Relaxed point defects in Ca2CuZn2P3 (P63/mmc)

Each is one defect in a periodic cell, named by the atoms that it adds and removes. Nearby atoms may have rearranged, and its site needn't be the most stable one. Unless it was free, the lattice is the bulk crystal's, which may come from another functional.

One P vacancy (Ca28Cu14P41Zn28, charge -1), relaxed in r2SCAN+rVV10:
111
Lattice="8.0053 6.9328 0 10.0066 -3.4664 0 2.0013 3.4664 -21.351" pbc="T T T"
Zn 10.126 1.195 -20.464
Zn 16.019 4.657 -20.45
Zn 14.079 8.073 -20.457
Zn 3.805 4.61 -20.41
Zn 7.976 4.671 -20.43
Zn 10.007 8.129 -20.43
Zn 11.932 4.405 -20.225
P 8.102 2.345 -19.766
P 5.907 5.794 -19.789
P 14.032 5.788 -19.781
P 18.018 5.837 -19.764
P 9.946 5.859 -19.763
P 12.056 9.211 -19.76
Ca 13.933 3.471 -18.063
Ca 12.039 -0.026 -18
Ca 6.004 3.489 -18.023
Ca 10.035 3.536 -18.008
Ca 12.008 6.878 -18.032
Ca 7.982 6.951 -18.021
Ca 16.003 6.955 -18.016
P 10.021 1.18 -16.073
Cu 4.004 2.311 -16.06
Cu 8.007 2.325 -16.063
Cu 12.005 2.32 -16.063
P 3.997 4.641 -16.063
Cu 5.984 5.793 -16.081
Cu 14.001 5.782 -16.055
Cu 18 5.788 -16.052
P 6.009 1.175 -16.031
P 8.003 4.647 -16.037
P 12.009 4.638 -16.011
P 16.003 4.642 -16.028
Cu 9.999 5.792 -16.041
P 10.008 8.108 -16.042
Ca 7.999 0.013 -14.1
Ca 12.01 0.008 -14.095
Ca 6.008 3.481 -14.102
Ca 10.003 3.481 -14.091
Ca 14.016 3.484 -14.093
Ca 7.996 6.944 -14.097
Ca 12.011 6.948 -14.094
P 4.006 2.324 -12.295
P 8.006 2.321 -12.289
P 12.012 2.323 -12.292
P 6.005 5.79 -12.287
P 10.003 5.793 -12.288
P 14.008 5.788 -12.283
P 18.012 5.793 -12.291
Zn 6.007 1.172 -11.589
Zn 10.014 1.176 -11.583
Zn 14.018 1.172 -11.59
Zn 8.008 4.639 -11.587
Zn 12.006 4.644 -11.589
Zn 16.014 4.646 -11.584
Zn 10.01 8.112 -11.588
Zn 10.008 -1.171 -9.775
Zn 4.002 2.291 -9.778
Zn 8.002 2.297 -9.775
Zn 12.005 2.3 -9.778
Zn 5.995 5.763 -9.775
Zn 9.998 5.763 -9.779
Zn 14.008 5.759 -9.773
P 2.003 1.148 -9.077
P 6.005 1.147 -9.075
P 10.008 1.15 -9.073
P 14.006 1.146 -9.075
P 8.002 4.614 -9.073
P 12.005 4.616 -9.074
P 16.014 4.613 -9.072
Ca 8.005 -0.007 -7.276
Ca 12.011 -0.006 -7.274
Ca 6.002 3.461 -7.271
Ca 10.005 3.464 -7.273
Ca 14.008 3.459 -7.273
Ca 8.007 6.923 -7.274
Ca 12.01 6.925 -7.272
P 10.007 -1.169 -5.353
Cu 6.012 1.149 -5.319
Cu 2.011 1.152 -5.326
Cu 10.013 1.154 -5.329
Cu 14.013 1.154 -5.313
P 4.002 2.299 -5.335
P 8.004 2.297 -5.334
P 12.005 2.298 -5.328
P 16.008 2.299 -5.334
Cu 8.011 4.619 -5.317
Cu 12.012 4.619 -5.316
Cu 16.019 4.621 -5.327
P 10.004 5.761 -5.338
P 14.01 5.761 -5.332
Ca 4.001 -0.006 -3.352
Ca 14.019 3.46 -3.353
Ca 8.016 6.936 -3.356
Ca 8.034 -0.006 -3.341
Ca 11.979 -0.015 -3.337
Ca 10.006 3.431 -3.331
Ca 6.012 3.458 -3.35
P 8.055 -2.296 -1.571
P 14.006 1.145 -1.607
P 1.969 1.15 -1.595
P 6.008 1.151 -1.594
P 8.014 4.614 -1.594
P 12.021 4.605 -1.602
P 10 1.081 -1.527
Zn 6.021 -1.172 -0.905
Zn 3.973 2.269 -0.896
Zn 8.045 2.288 -0.85
Zn 11.957 2.268 -0.87
Zn 15.999 2.301 -0.904
Zn 10.024 5.771 -0.891
Zn 10.026 -1.193 -0.547

One interstitial Zn atom (Ca28Cu14P42Zn29, charge +2), relaxed in r2SCAN+rVV10:
113
Lattice="8.0053 6.9328 0 10.0066 -3.4664 0 2.0013 3.4664 -21.351" pbc="T T T"
Zn 12.035 4.651 -20.466
Zn 15.998 4.653 -20.465
Zn 14 8.086 -20.467
Zn 9.899 1.235 -20.36
Zn 8.012 4.627 -20.449
Zn 4.119 4.712 -20.369
Zn 10.015 7.957 -20.381
P 12.007 2.297 -19.773
P 18.044 5.792 -19.773
P 11.975 9.267 -19.774
P 7.948 2.331 -19.716
P 10.02 5.721 -19.716
P 6.053 5.823 -19.716
P 14.01 5.788 -19.743
Ca 12.007 0.002 -17.874
Ca 5.999 3.479 -17.889
Ca 10.001 3.457 -17.886
Ca 14.016 3.479 -17.901
Ca 8.022 6.929 -17.886
Ca 12.015 6.923 -17.899
Ca 15.999 6.933 -17.902
P 6.003 1.161 -16.007
P 10.008 1.156 -16.006
Cu 3.997 2.305 -15.975
Cu 7.998 2.302 -15.975
Cu 12.003 2.305 -15.976
P 4.004 4.628 -16.008
P 8.01 4.624 -15.997
P 12.014 4.623 -16.007
P 16.015 4.625 -16.007
Cu 6 5.77 -15.975
Cu 10.007 5.767 -15.972
Cu 14.006 5.77 -15.972
Cu 18.004 5.769 -15.975
P 10.011 8.092 -16.005
Ca 8.004 -0.002 -14.028
Ca 12.007 -0.002 -14.028
Ca 6.004 3.466 -14.026
Ca 10.007 3.461 -14.026
Ca 14.011 3.463 -14.027
Ca 8.006 6.928 -14.026
Ca 12.008 6.931 -14.027
P 3.999 2.313 -12.278
P 8.005 2.311 -12.276
P 12.01 2.31 -12.277
P 6.007 5.781 -12.275
P 10.009 5.777 -12.277
P 14.01 5.781 -12.276
P 18.012 5.782 -12.276
Zn 6.002 1.167 -11.58
Zn 10.011 1.167 -11.573
Zn 14.017 1.163 -11.576
Zn 8.01 4.627 -11.576
Zn 12.015 4.627 -11.577
Zn 16.014 4.637 -11.574
Zn 10.005 8.098 -11.574
Zn 10.008 -1.163 -9.778
Zn 3.998 2.296 -9.779
Zn 7.997 2.306 -9.777
Zn 12.004 2.305 -9.777
Zn 5.997 5.77 -9.777
Zn 10.002 5.766 -9.78
Zn 14.011 5.765 -9.774
P 2 1.151 -9.076
P 6.003 1.152 -9.078
P 10.004 1.158 -9.077
P 14.007 1.152 -9.078
P 8.003 4.623 -9.076
P 12.008 4.622 -9.078
P 16.014 4.62 -9.075
Ca 8.004 0.004 -7.328
Ca 12.007 0.006 -7.329
Ca 6.002 3.47 -7.329
Ca 10.007 3.473 -7.329
Ca 14.008 3.468 -7.329
Ca 8.005 6.935 -7.328
Ca 12.009 6.935 -7.327
P 10.002 -1.157 -5.351
Cu 2.008 1.165 -5.382
Cu 6.006 1.163 -5.383
Cu 10.005 1.168 -5.383
Cu 14.013 1.163 -5.381
P 12.003 2.309 -5.357
Cu 8.01 4.629 -5.382
Cu 12.016 4.632 -5.381
Cu 16.016 4.63 -5.382
P 10.005 5.778 -5.351
P 3.997 2.308 -5.346
P 7.998 2.311 -5.349
P 16.008 2.306 -5.348
P 14.01 5.773 -5.347
Ca 4.014 0 -3.451
Ca 7.998 0.013 -3.456
Ca 11.991 0.004 -3.469
Ca 5.996 3.455 -3.453
Ca 10.013 3.48 -3.47
Ca 14.015 3.453 -3.464
Ca 8.007 6.932 -3.486
P 8.043 -2.33 -1.58
P 1.967 1.138 -1.581
P 6.002 1.145 -1.61
P 13.961 1.109 -1.635
P 9.991 1.221 -1.64
P 8.007 4.638 -1.586
P 12.071 4.601 -1.637
Zn 10.003 -1.007 -0.981
Zn 15.896 2.22 -0.974
Zn 10.12 5.688 -0.983
Zn 6.016 -1.152 -0.88
Zn 4.013 2.281 -0.88
Zn 7.974 2.287 -0.886
Zn 12.003 2.307 -0.901
Zn 10.014 -3.448 -0.032

P in place of one Cu atom (Ca28Cu13P43Zn28, charge +2), relaxed in r2SCAN+rVV10:
112
Lattice="8.0053 6.9328 0 10.0066 -3.4664 0 2.0013 3.4664 -21.351" pbc="T T T"
Zn 10.008 1.16 -20.491
Zn 4.02 4.634 -20.494
Zn 8.006 4.63 -20.469
Zn 12.004 4.648 -20.497
Zn 16.014 4.634 -20.47
Zn 10.001 8.102 -20.472
Zn 14.013 8.101 -20.477
P 8.018 2.309 -19.761
P 12.011 2.316 -19.826
P 6.001 5.783 -19.753
P 10.003 5.781 -19.762
P 14.005 5.778 -19.765
P 18.012 5.786 -19.756
P 12.009 9.256 -19.771
Ca 12.02 0.034 -18.052
Ca 11.998 6.968 -18.059
Ca 13.955 3.446 -18.036
Ca 6.039 3.453 -18.047
Ca 10.053 3.453 -18.038
Ca 7.997 6.928 -18.018
Ca 15.992 6.912 -18.045
P 9.986 1.109 -16.014
P 6.04 1.164 -16.015
Cu 4.021 2.283 -16.014
Cu 8.032 2.313 -16.014
P 12.009 2.285 -16.012
P 4.075 4.543 -16.014
P 7.982 4.627 -16.015
P 16.015 4.657 -16.015
P 11.972 4.768 -16.013
Cu 5.976 5.797 -16.014
Cu 9.959 5.779 -16.014
Cu 13.985 5.771 -16.014
Cu 18.034 5.753 -16.014
P 10.036 8.091 -16.013
Ca 7.986 -0.021 -13.983
Ca 12.02 0.032 -13.976
Ca 13.957 3.446 -13.992
Ca 6.04 3.454 -13.982
Ca 10.051 3.453 -13.99
Ca 7.996 6.927 -14.01
Ca 11.999 6.968 -13.97
P 4.006 2.324 -12.258
P 8.017 2.31 -12.268
P 6 5.782 -12.278
P 10.003 5.78 -12.269
P 14.003 5.778 -12.266
P 18.016 5.781 -12.274
P 12.009 2.313 -12.205
Zn 6.01 1.169 -11.553
Zn 8.006 4.631 -11.56
Zn 16.015 4.633 -11.563
Zn 10.007 8.1 -11.555
Zn 10.003 1.156 -11.538
Zn 14.025 1.166 -11.536
Zn 12.005 4.644 -11.536
Zn 10.006 -1.17 -9.759
Zn 8.007 2.303 -9.752
Zn 5.995 5.767 -9.759
Zn 10.002 5.766 -9.76
Zn 14.01 5.766 -9.752
Zn 4.002 2.3 -9.747
Zn 12.005 2.303 -9.726
P 10.003 1.146 -9.053
P 2.001 1.151 -9.069
P 6.007 1.152 -9.069
P 14.012 1.151 -9.05
P 8.002 4.621 -9.072
P 12.008 4.626 -9.052
P 16.012 4.616 -9.072
Ca 8.003 -0.004 -7.29
Ca 12.008 -0.001 -7.29
Ca 6.008 3.465 -7.292
Ca 10.003 3.469 -7.292
Ca 14.012 3.468 -7.291
Ca 8.005 6.933 -7.294
Ca 12.009 6.936 -7.291
P 10.009 -1.155 -5.339
Cu 2.004 1.155 -5.337
Cu 6.004 1.154 -5.336
Cu 10.006 1.156 -5.339
Cu 14.011 1.156 -5.339
P 4.006 2.312 -5.338
P 8.005 2.312 -5.338
P 12.008 2.312 -5.338
P 16.012 2.312 -5.338
Cu 8.005 4.622 -5.338
Cu 12.007 4.622 -5.34
Cu 16.013 4.62 -5.337
P 10.007 5.779 -5.339
P 14.011 5.777 -5.338
Ca 4.007 -0.003 -3.388
Ca 8.005 0.001 -3.387
Ca 12.011 0.002 -3.388
Ca 6.004 3.468 -3.382
Ca 10.004 3.472 -3.386
Ca 14.007 3.465 -3.387
Ca 8.005 6.931 -3.388
P 8.005 -2.314 -1.627
P 2.011 1.148 -1.629
P 6.002 1.149 -1.609
P 10.005 1.159 -1.627
P 14.007 1.151 -1.607
P 7.999 4.618 -1.606
P 12.008 4.622 -1.609
Zn 10.012 -1.166 -0.953
Zn 6.007 -1.167 -0.923
Zn 4.004 2.298 -0.923
Zn 7.999 2.298 -0.923
Zn 12.003 2.305 -0.928
Zn 16.002 2.306 -0.922
Zn 9.999 5.768 -0.931

Ca in place of one Cu atom (Ca29Cu13P42Zn28, charge +1), relaxed in r2SCAN+rVV10:
112
Lattice="8.0053 6.9328 0 10.0066 -3.4664 0 2.0013 3.4664 -21.351" pbc="T T T"
Zn 8.014 4.629 -20.503
Zn 16.014 4.635 -20.506
Zn 10.001 8.101 -20.512
Zn 14.009 8.103 -20.505
Zn 10.031 1.179 -20.423
Zn 3.992 4.647 -20.425
Zn 12.013 4.605 -20.431
P 7.998 2.309 -19.786
P 6.023 5.777 -19.784
P 10.009 5.793 -19.784
P 14.014 5.792 -19.791
P 17.999 5.774 -19.782
P 12.013 9.241 -19.791
P 12.011 2.311 -19.573
Ca 12.002 -0.164 -18.041
Ca 6.018 3.442 -18.002
Ca 9.874 3.548 -18.031
Ca 14.155 3.542 -18.037
Ca 8.007 6.931 -17.993
Ca 15.988 6.935 -17.998
Ca 12.021 6.953 -18.005
Ca 12.015 2.302 -16.06
P 9.794 1.045 -16.008
P 6.009 1.155 -16.014
Cu 4 2.216 -16.013
Cu 7.942 2.343 -16.012
P 4.214 4.481 -16.008
P 8.035 4.639 -16.013
P 16.007 4.59 -16.014
P 12.007 4.865 -16.01
Cu 17.969 5.716 -16.013
Cu 6.067 5.768 -16.013
Cu 9.961 5.841 -16.012
Cu 14.074 5.815 -16.013
P 9.983 8.117 -16.014
Ca 12.002 -0.146 -13.993
Ca 7.981 -0.002 -14.026
Ca 6.022 3.441 -14.023
Ca 9.887 3.538 -14.002
Ca 14.141 3.533 -13.997
Ca 8.005 6.931 -14.034
Ca 12.021 6.955 -14.021
P 12.009 2.313 -12.444
P 10.006 5.793 -12.251
P 4.011 2.312 -12.241
P 7.999 2.308 -12.242
P 6.02 5.776 -12.247
P 14.011 5.785 -12.241
P 18.001 5.775 -12.247
Zn 10.032 1.179 -11.598
Zn 13.996 1.18 -11.6
Zn 12.008 4.606 -11.599
Zn 6.006 1.163 -11.529
Zn 8.012 4.63 -11.53
Zn 16.014 4.632 -11.525
Zn 10.006 8.103 -11.526
Zn 12.006 2.304 -9.785
Zn 10.003 -1.17 -9.741
Zn 4.002 2.298 -9.738
Zn 8.001 2.305 -9.738
Zn 5.998 5.769 -9.742
Zn 10.003 5.768 -9.748
Zn 14.012 5.769 -9.739
P 10.022 1.161 -9.1
P 13.994 1.162 -9.1
P 12.009 4.606 -9.098
P 2.002 1.151 -9.047
P 6.005 1.154 -9.042
P 8.004 4.624 -9.047
P 16.012 4.619 -9.042
Ca 8.013 0.008 -7.28
Ca 12.01 0.009 -7.282
Ca 5.995 3.474 -7.279
Ca 10.011 3.468 -7.281
Ca 14.003 3.466 -7.28
Ca 8.006 6.934 -7.272
Ca 12.011 6.924 -7.278
P 10.006 -1.155 -5.34
Cu 2.007 1.165 -5.34
Cu 6.007 1.163 -5.34
Cu 10.013 1.165 -5.338
Cu 14.013 1.167 -5.335
P 3.998 2.31 -5.34
P 8.004 2.307 -5.341
P 12.005 2.309 -5.333
P 16.007 2.311 -5.338
Cu 8.01 4.629 -5.339
Cu 12.014 4.629 -5.333
Cu 16.019 4.633 -5.341
P 10.004 5.774 -5.336
P 14.008 5.774 -5.337
Ca 3.994 0.007 -3.401
Ca 8.01 -0.002 -3.398
Ca 12.002 -0.001 -3.396
Ca 6.004 3.467 -3.409
Ca 10.004 3.459 -3.399
Ca 14.021 3.477 -3.397
Ca 8.005 6.941 -3.399
P 8.025 -2.301 -1.573
P 10.006 1.136 -1.576
P 1.988 1.16 -1.576
P 6 1.15 -1.634
P 14.011 1.153 -1.635
P 8.001 4.618 -1.635
P 12.006 4.623 -1.638
Zn 6 -1.168 -0.937
Zn 10.011 -1.166 -0.883
Zn 4.002 2.3 -0.938
Zn 7.998 2.299 -0.937
Zn 12.008 2.306 -0.944
Zn 16.004 2.303 -0.939
Zn 9.998 5.766 -0.944

Cu in place of one Ca atom (Ca27Cu15P42Zn28, charge -1), relaxed in r2SCAN+rVV10:
112
Lattice="8.0053 6.9328 0 10.0066 -3.4664 0 2.0013 3.4664 -21.351" pbc="T T T"
Zn 12.009 4.596 -20.456
Zn 16.03 4.649 -20.456
Zn 13.988 8.108 -20.455
Zn 10.046 1.141 -20.396
Zn 3.978 4.603 -20.398
Zn 8.008 4.625 -20.442
Zn 10.004 8.139 -20.393
P 8.008 2.304 -19.763
P 12.013 2.296 -19.753
P 6 5.779 -19.762
P 10.007 5.778 -19.761
P 14.005 5.776 -19.772
P 18.016 5.784 -19.754
P 11.999 9.244 -19.752
Ca 10.029 3.429 -18.007
Ca 13.988 3.434 -18.007
Ca 5.966 3.457 -18.007
Ca 16.043 6.925 -18.007
Ca 8.02 6.962 -18.007
Ca 11.994 6.958 -18.008
Cu 12.011 0.014 -16.963
P 6.005 1.16 -16.051
Cu 3.994 2.3 -16.076
Cu 7.992 2.304 -16.07
Cu 12.005 2.319 -16.051
P 16.016 4.627 -16.05
Cu 6.008 5.773 -16.068
Cu 10.001 5.759 -16.065
Cu 14.008 5.772 -16.065
Cu 18.013 5.77 -16.083
P 10.017 1.16 -15.99
P 4 4.624 -15.992
P 8.011 4.623 -16.047
P 12.016 4.628 -16.036
P 10.01 8.091 -15.987
Ca 8.012 0 -14.101
Ca 6 3.466 -14.1
Ca 10.009 3.464 -14.096
Ca 14.012 3.464 -14.094
Ca 8.007 6.938 -14.098
Ca 12.005 6.938 -14.099
Ca 12.009 0.001 -14.023
P 4.006 2.313 -12.275
P 8.003 2.312 -12.291
P 12.01 2.322 -12.274
P 6.008 5.782 -12.29
P 10.005 5.784 -12.289
P 14.008 5.784 -12.291
P 18.005 5.782 -12.274
Zn 6.007 1.167 -11.588
Zn 10.008 1.172 -11.58
Zn 14.021 1.169 -11.584
Zn 8.01 4.63 -11.594
Zn 12.009 4.642 -11.59
Zn 16.007 4.635 -11.584
Zn 10.006 8.1 -11.582
Zn 10.004 -1.165 -9.775
Zn 3.999 2.297 -9.776
Zn 7.994 2.307 -9.78
Zn 12.001 2.308 -9.775
Zn 5.997 5.77 -9.78
Zn 9.998 5.767 -9.781
Zn 14.008 5.764 -9.776
P 6.003 1.15 -9.075
P 1.999 1.152 -9.073
P 10.001 1.158 -9.074
P 14.005 1.154 -9.075
P 8 4.622 -9.08
P 12.005 4.625 -9.076
P 16.01 4.619 -9.073
Ca 8.002 0.001 -7.287
Ca 12.004 0.004 -7.289
Ca 5.999 3.469 -7.289
Ca 10.002 3.471 -7.289
Ca 14.005 3.468 -7.288
Ca 8.002 6.934 -7.287
Ca 12.006 6.934 -7.287
P 10 -1.159 -5.356
P 3.996 2.307 -5.354
P 7.996 2.307 -5.353
P 12 2.308 -5.357
P 16.004 2.307 -5.354
P 9.999 5.774 -5.355
P 14.003 5.773 -5.353
Cu 2.003 1.163 -5.341
Cu 6.003 1.163 -5.34
Cu 10.005 1.165 -5.34
Cu 14.01 1.163 -5.34
Cu 8.005 4.63 -5.341
Cu 12.009 4.629 -5.34
Cu 16.014 4.629 -5.341
Ca 3.997 0.003 -3.38
Ca 8.001 -0.002 -3.379
Ca 11.997 -0.004 -3.384
Ca 6.003 3.471 -3.378
Ca 9.999 3.477 -3.382
Ca 14.014 3.467 -3.383
Ca 8.002 6.935 -3.374
P 8.007 -2.312 -1.614
P 2.001 1.148 -1.615
P 13.997 1.146 -1.635
P 6 1.153 -1.608
P 9.997 1.159 -1.633
P 7.998 4.623 -1.613
P 12.012 4.619 -1.633
Zn 6.01 -1.176 -0.902
Zn 10.008 -1.163 -0.883
Zn 3.986 2.295 -0.9
Zn 8.002 2.319 -0.899
Zn 11.997 2.305 -0.913
Zn 15.995 2.299 -0.883
Zn 10.002 5.761 -0.881
